Relaxed surfaces of CdW2S5O2 (C2)

Miller indices refer to the conventional cell with roughly a = 11.7 Å, b = 5.3 Å, c = 8.6 Å, beta = 102.8°. A slab's termination, or an adsorbate's site, needn't be the most stable one. Unless it was free, the lattice is the bulk crystal's, which may come from another functional.

A (100) slab (3 Cd, 6 O, 15 S and 6 W atoms), relaxed in r2SCAN+rVV10:
30
Lattice="5.1742 0 0 0 8.7224 0 0 0 29.5188" pbc="T T F"
S 1.324 7.481 7.364
O 3.742 5.486 7.465
S 3.58 1.682 8.082
W 2.552 6.058 8.525
S 1.148 4.343 9.189
Cd 5.164 8.659 9.166
W 2.579 2.626 9.807
S 3.521 7.01 10.267
S 1.346 1.175 10.913
O 3.74 3.17 10.918
S 3.939 0.562 13.03
O 1.144 7.274 13.033
S 0.979 3.485 13.638
W 5.153 7.821 14.14
Cd 2.515 1.752 14.759
S 3.719 6.113 14.759
W 5.153 4.404 15.379
S 0.979 0.019 15.881
S 3.939 2.941 16.489
O 1.144 4.951 16.486
O 3.74 0.333 18.6
S 1.346 2.328 18.605
S 3.521 5.216 19.251
W 2.579 0.877 19.712
S 1.148 7.883 20.329
Cd 5.164 3.567 20.353
W 2.552 6.167 20.994
S 3.58 1.821 21.437
O 3.742 6.739 22.054
S 1.324 4.745 22.155

A (100) slab (4 Cd, 8 O, 20 S and 8 W atoms), relaxed in r2SCAN+rVV10 with the first 14 atoms held:
40
Lattice="5.1742 0 0 0 8.7224 0 0 0 35.1628" pbc="T T F"
W 5.154 7.822 14.124
Cd 2.537 1.752 14.759
S 3.728 6.113 14.759
W 5.154 4.404 15.395
S 0.98 0.023 15.861
S 3.935 2.945 16.505
O 1.142 4.954 16.502
O 3.729 0.301 18.661
S 1.347 2.31 18.658
S 3.567 5.232 19.301
W 2.567 0.851 19.768
Cd 5.124 3.503 20.403
S 1.141 7.865 20.403
W 2.567 6.156 21.039
S 1.324 7.484 7.36
O 3.743 5.489 7.46
S 3.58 1.686 8.077
W 2.552 6.062 8.52
S 1.148 4.347 9.185
Cd 5.164 8.663 9.161
W 2.579 2.63 9.802
S 3.522 7.013 10.262
S 1.346 1.18 10.908
O 3.74 3.174 10.913
S 3.936 0.561 13.016
O 1.143 7.273 13.016
S 0.981 3.482 13.656
S 3.569 1.773 21.507
S 1.349 4.694 22.147
O 3.73 6.705 22.147
O 1.153 2.081 24.249
S 3.933 4.075 24.254
S 0.935 6.964 24.9
W 5.166 2.625 25.361
S 3.735 0.908 25.978
Cd 2.577 5.315 26.002
W 5.139 7.916 26.642
S 0.993 3.569 27.086
O 1.156 8.489 27.703
S 3.912 6.494 27.803
